Relaxed surfaces of Pd5CoSi3 (Amm2)

Miller indices refer to the conventional cell with roughly a = 3.4 Å, b = 11.1 Å, c = 6.5 Å. A slab's termination, or an adsorbate's site, needn't be the most stable one. Unless it was free, the lattice is the bulk crystal's, which may come from another functional.

A (131) slab (10 Co, 50 Pd and 30 Si atoms), relaxed in r2SCAN with the first 28 atoms held:
90
Lattice="9.4385 0 0 0.1053 11.2269 0 0 0 24.8677" pbc="T T F"
Pd 2.542 0.037 10.614
Pd 7.314 5.651 10.614
Si 4.952 0.073 10.667
Si 0.285 5.686 10.667
Si 8.428 1.966 11.847
Si 3.727 3.836 11.849
Si 3.761 7.58 11.847
Si 8.499 9.449 11.849
Pd 1.538 2.27 12.047
Pd 6.31 7.883 12.047
Co 6.332 3.537 12.115
Co 1.666 9.151 12.115
Pd 8.999 4.22 12.437
Pd 4.332 9.834 12.437
Pd 6.683 0.021 12.527
Pd 4.306 1.637 12.492
Pd 2.017 5.635 12.527
Pd 9.078 7.25 12.492
Pd 0.014 0.061 12.967
Si 2.424 0.097 13.021
Pd 4.786 5.674 12.967
Si 7.196 5.71 13.021
Si 5.9 1.99 14.201
Si 1.2 3.859 14.202
Si 1.233 7.604 14.201
Si 5.972 9.473 14.202
Pd 8.449 2.294 14.401
Pd 3.782 7.907 14.401
Pd 6.136 2.357 7.511
Pd 1.47 7.97 7.511
Si 8.165 3.682 7.571
Si 3.499 9.296 7.571
Si 3.092 1.963 7.708
Co 1.205 3.342 7.741
Pd 3.97 4.116 7.685
Si 7.864 7.577 7.708
Co 5.977 8.955 7.741
Pd 8.742 9.729 7.685
Pd 6.506 5.536 7.849
Pd 1.839 11.149 7.849
Pd 8.776 1.43 7.93
Si 2.21 5.586 7.877
Pd 4.11 7.043 7.93
Si 6.982 11.199 7.877
Pd 4.53 0.071 8.218
Pd 9.302 5.684 8.218
Si 6.356 3.722 9.48
Si 1.689 9.336 9.48
Si 1.114 1.841 9.57
Si 5.886 7.455 9.57
Pd 4.273 2.374 9.849
Co 8.84 3.452 9.849
Pd 9.045 7.987 9.849
Co 4.174 9.066 9.849
Pd 6.929 1.469 10.117
Pd 2.031 4.18 10.062
Pd 2.262 7.083 10.117
Pd 6.803 9.793 10.062
Pd 4.621 5.341 10.168
Pd 9.393 10.955 10.168
Co 3.893 3.465 14.637
Co 8.665 9.079 14.637
Pd 1.808 1.672 14.81
Pd 6.487 4.252 14.784
Pd 6.58 7.285 14.81
Pd 1.82 9.865 14.784
Pd 4.179 0.065 14.859
Pd 8.951 5.678 14.859
Pd 6.954 0.066 15.275
Pd 2.288 5.68 15.275
Si 9.362 0.134 15.464
Si 4.695 5.748 15.464
Co 1.239 3.526 16.638
Co 6.011 9.14 16.638
Si 3.332 2.016 16.707
Pd 5.863 2.273 16.654
Si 7.971 3.856 16.69
Si 8.104 7.63 16.707
Pd 1.197 7.886 16.654
Si 3.304 9.47 16.69
Pd 1.685 0.183 17.148
Pd 6.457 5.797 17.148
Pd 8.64 1.649 17.198
Pd 3.903 4.294 17.23
Pd 3.973 7.263 17.198
Pd 8.675 9.908 17.23
Pd 4.439 0.048 17.614
Pd 9.211 5.661 17.614
Si 6.763 0.141 17.699
Si 2.096 5.755 17.699

A (131) slab (10 Co, 50 Pd and 30 Si atoms, net moment 1.1 μB), relaxed in r2SCAN with the first 32 atoms held:
90
Lattice="9.4385 0 0 0.1053 11.2269 0 0 0 26.0475" pbc="T T F"
Si 1.517 1.943 11.847
Si 6.255 3.812 11.849
Si 6.289 7.556 11.847
Si 1.589 9.425 11.849
Pd 4.066 2.246 12.047
Pd 8.838 7.86 12.047
Co 8.86 3.514 12.115
Co 4.193 9.127 12.115
Pd 2.088 4.197 12.437
Pd 6.86 9.81 12.437
Pd 6.833 1.613 12.492
Pd 4.544 5.611 12.527
Pd 2.167 7.226 12.492
Pd 9.316 11.225 12.527
Pd 2.542 0.037 12.967
Si 4.952 0.073 13.021
Si 0.285 5.686 13.021
Pd 7.314 5.651 12.967
Si 8.428 1.966 14.201
Si 3.727 3.836 14.202
Si 3.761 7.58 14.201
Si 8.499 9.449 14.202
Pd 1.538 2.27 14.401
Pd 6.31 7.883 14.401
Co 6.332 3.537 14.468
Co 1.666 9.151 14.468
Pd 4.306 1.637 14.845
Pd 8.999 4.22 14.791
Pd 9.078 7.25 14.845
Pd 4.332 9.834 14.791
Pd 6.683 0.021 14.881
Pd 2.017 5.635 14.881
Si 5.801 1.963 7.488
Pd 8.964 2.477 7.542
Si 1.559 3.743 7.457
Si 6.341 9.341 7.491
Pd 4.318 8.126 7.57
Co 4.017 3.452 7.652
Pd 6.988 7.091 7.734
Co 8.763 9.122 7.7
Pd 2.2 1.495 7.758
Pd 6.702 4.136 7.841
Pd 2.038 9.78 7.83
Pd 4.636 11.073 7.794
Pd 9.257 5.361 7.903
Si 0.261 0.162 8.002
Si 5.005 5.742 7.965
Pd 7.296 0.122 8.209
Pd 2.66 5.676 8.28
Si 8.932 7.429 9.298
Si 4.053 1.872 9.407
Si 3.781 9.414 9.537
Si 8.494 3.824 9.569
Pd 6.606 2.224 9.847
Co 2.184 3.32 9.811
Pd 1.892 7.831 9.794
Co 7.034 8.85 9.822
Pd 9.497 9.898 10.038
Pd 9.346 1.623 10.144
Pd 4.709 4.259 10.055
Pd 4.658 7.226 10.142
Pd 2.34 0.195 10.201
Pd 7.122 5.832 10.192
Pd 0.455 5.547 10.603
Pd 5.21 11.146 10.558
Si 7.526 0.002 10.656
Si 2.859 5.646 10.661
Pd 0.021 0.067 15.253
Pd 4.791 5.697 15.272
Si 2.409 0.083 15.448
Si 7.192 5.656 15.495
Si 1.507 7.655 16.31
Pd 8.21 2.236 16.618
Co 3.543 3.623 16.583
Co 8.234 9.328 16.555
Si 1.1 3.791 16.682
Si 5.913 9.452 16.664
Si 5.668 1.969 16.782
Pd 3.841 7.923 16.771
Pd 4.08 0.07 17.167
Pd 1.571 1.538 17.193
Pd 6.167 4.2 17.23
Pd 1.637 9.843 17.172
Pd 6.505 7.169 17.264
Pd 8.701 5.168 17.38
Si 9.084 0.049 17.615
Si 8.883 7.469 17.609
Si 4.393 5.708 17.672
Pd 2.032 5.797 17.658
Pd 6.778 0.106 17.752

A (102) slab (10 Co, 50 Pd and 30 Si atoms), relaxed in r2SCAN with the first 26 atoms held:
90
Lattice="7.3006 0 0 -2.2627 14.4233 0 0 0 24.9458" pbc="T T F"
Si 4.098 1.946 10.701
Si 1.289 4.348 10.7
Si 2.966 9.158 10.701
Si 0.157 11.56 10.7
Si 4.956 5.792 11.877
Si 3.825 13.004 11.877
Pd 0.402 0.469 11.996
Pd -0.729 7.681 11.996
Co 2.205 2.574 12.42
Pd 4.836 3.447 12.42
Pd 2.658 5.309 12.42
Co 1.074 9.786 12.42
Pd 3.704 10.659 12.42
Pd 1.526 12.52 12.42
Pd 4.942 0.665 12.769
Pd -0.106 4.983 12.768
Pd 3.811 7.877 12.769
Pd -1.238 12.194 12.768
Si 2.464 0.036 13.069
Si -0.345 2.438 13.069
Si 1.332 7.247 13.069
Si -1.476 9.649 13.069
Si 3.322 3.882 14.245
Si 2.191 11.093 14.245
Pd 4.938 5.77 14.365
Pd 3.806 12.982 14.365
Pd 3.748 4.378 7.208
Pd 2.617 11.59 7.208
Si 2.186 2.565 7.292
Si 1.055 9.776 7.292
Pd 2.01 0.19 7.61
Pd -0.137 2.032 7.631
Pd 0.879 7.402 7.61
Pd -1.269 9.243 7.631
Co 5.441 6.445 7.738
Co 4.31 13.657 7.738
Si 3.004 6.423 8.136
Si 1.872 13.635 8.136
Pd 4.337 1.832 8.246
Si 5.856 3.966 8.174
Pd 1.142 4.575 8.248
Pd 3.206 9.043 8.246
Si 4.724 11.178 8.174
Pd 0.011 11.786 8.248
Si 0.39 0.456 9.378
Si -0.741 7.667 9.378
Pd 1.957 2.284 9.763
Pd 0.825 9.496 9.763
Co 3.805 4.431 9.973
Co 2.673 11.643 9.973
Pd 6.439 5.34 10.068
Pd 4.27 7.193 10.071
Pd 5.308 12.552 10.068
Pd 3.138 14.404 10.071
Pd 6.516 2.567 10.35
Pd 1.528 6.814 10.319
Pd 5.384 9.779 10.35
Pd 0.397 14.026 10.319
Co 0.511 0.592 14.679
Co -0.621 7.804 14.679
Pd 3.145 1.515 14.857
Pd 1.013 3.34 14.855
Pd 2.014 8.727 14.857
Pd -0.118 10.551 14.855
Pd 2.145 5.927 15.05
Pd 1.014 13.139 15.05
Pd 5.524 3.028 15.053
Pd 4.393 10.239 15.053
Si 5.332 0.535 15.541
Si -0.288 5.358 15.528
Si 4.201 7.746 15.541
Si -1.42 12.569 15.528
Pd 3.479 4.088 16.735
Pd 2.348 11.3 16.735
Si 1.88 2.211 16.974
Si 0.749 9.423 16.974
Pd 6.887 1.662 17.065
Pd 0.61 7.065 17.058
Pd 5.755 8.874 17.065
Pd -0.522 14.277 17.058
Co 5.292 6.148 17.153
Co 4.161 13.36 17.153
Pd 4.133 1.405 17.493
Si 5.691 3.693 17.489
Pd 0.686 4.296 17.481
Si 2.816 6.24 17.472
Pd 3.002 8.617 17.493
Si 4.56 10.905 17.489
Pd -0.446 11.508 17.481
Si 1.684 13.452 17.472

A (010) slab (4 Co, 20 Pd and 12 Si atoms), relaxed in r2SCAN:
36
Lattice="3.4538 0 0 0 13.0158 0 0 0 24.2804" pbc="T T F"
Pd 1.727 1.602 7.409
Pd 1.727 8.11 7.409
Si 0 0.012 7.746
Si 0 6.52 7.746
Pd 0 4.163 7.824
Pd 0 10.671 7.824
Si 1.727 3.402 9.262
Co 1.727 5.867 9.303
Si 1.727 9.91 9.262
Co 1.727 12.375 9.303
Pd 0 1.658 9.529
Pd 0 8.166 9.529
Pd 0 4.292 10.754
Pd 0 10.8 10.754
Si 0 0.119 11.247
Si 0 6.627 11.247
Pd 1.727 2.254 11.667
Pd 1.727 8.762 11.667
Pd 1.727 5.507 12.612
Pd 1.727 12.015 12.612
Si 0 3.373 13.033
Si 0 9.881 13.033
Pd 0 1.038 13.525
Pd 0 7.546 13.525
Pd 0 4.912 14.751
Pd 0 11.42 14.751
Si 1.727 0.148 15.018
Co 1.727 2.611 14.98
Si 1.727 6.656 15.018
Co 1.727 9.119 14.98
Pd 0 0.907 16.457
Si 0 3.264 16.532
Pd 0 7.415 16.457
Si 0 9.772 16.532
Pd 1.727 4.854 16.87
Pd 1.727 11.361 16.87

A (140) slab (10 Co, 50 Pd and 30 Si atoms), relaxed in r2SCAN with the first 28 atoms held:
90
Lattice="9.4385 0 0 4.4885 12.2174 0 0 0 25.0935" pbc="T T F"
Si 9.1 3.532 10.743
Si 11.344 9.641 10.743
Pd 2.21 3.89 10.811
Pd 4.455 9.998 10.811
Pd 4.978 3.476 11.465
Pd 7.222 9.585 11.465
Pd 7.355 2 12.12
Pd 9.6 8.108 12.12
Si 9.066 0.078 12.187
Si 11.31 6.187 12.187
Pd 10.125 2.206 12.511
Si 3.096 2.259 12.547
Co 4.477 6.014 12.548
Pd 12.369 8.314 12.511
Si 5.341 8.368 12.547
Co 6.721 12.123 12.548
Pd 4.899 0.66 12.582
Pd 7.143 6.769 12.582
Si 6.572 4.461 12.906
Si 8.816 10.57 12.906
Pd 9.121 4.818 12.974
Pd 11.365 10.927 12.974
Pd 2.45 4.405 13.628
Pd 4.694 10.514 13.628
Pd 4.828 2.928 14.283
Pd 7.072 9.037 14.283
Si 6.539 1.007 14.35
Si 8.783 7.115 14.35
Pd 11.999 7.921 7.438
Pd 5.048 6.353 7.855
Pd 2.795 0.033 8.005
Si 8.076 0.386 8.13
Pd 2.756 4.851 8.148
Si 8.996 10.533 8.141
Pd 5.688 0.35 8.19
Si 10.386 6.311 8.162
Pd 7.966 6.36 8.22
Pd 4.814 11.004 8.233
Si 6.528 4.48 8.251
Co 11.621 10.274 8.435
Si 2.253 2.558 8.491
Co 9.661 3.983 8.536
Si 4.49 8.689 8.5
Pd 4.718 2.941 8.681
Pd 7.011 9.267 8.712
Pd 7.474 2.532 9.205
Pd 9.775 8.54 9.196
Pd 0.489 1.298 9.608
Si 4.446 5.204 9.906
Pd 2.748 6.981 10.039
Si 6.403 11.401 10.057
Pd 5.505 7.398 10.345
Si 7.882 7.475 10.329
Pd 3.22 1.233 10.396
Si 5.639 1.317 10.356
Pd 12.01 12.01 10.433
Co 7.088 5.015 10.534
Pd 9.666 5.87 10.452
Co 9.454 11.06 10.483
Co 8.959 0.863 14.552
Pd 7.607 3.174 14.647
Co 11.174 6.968 14.566
Pd 2.341 1.57 14.714
Pd 4.563 7.711 14.744
Pd 9.823 9.345 14.653
Si 12.25 9.33 14.724
Si 10.003 3.19 14.753
Pd 6.435 5.652 15.072
Si 6.463 11.374 15.078
Si 4.002 5.338 15.177
Pd 8.941 12.04 15.489
Pd 9.265 5.263 15.881
Pd 11.624 11.388 15.884
Pd 2.295 3.892 16.41
Pd 4.676 10.078 16.385
Co 6.447 1.696 16.56
Si 3.95 1.943 16.602
Si 6.154 8.022 16.6
Co 9.047 7.762 16.653
Si 9.023 0.13 16.892
Pd 9.238 2.451 16.894
Si 7.368 3.966 16.95
Si 11.23 6.237 16.863
Pd 11.627 8.587 16.865
Pd 7.455 9.992 16.866
Pd 5.051 3.99 16.952
Si 9.779 10.124 16.964
Pd 1.965 0.386 17.123
Pd 4.197 6.573 17.219
Pd 7.209 6.247 17.664
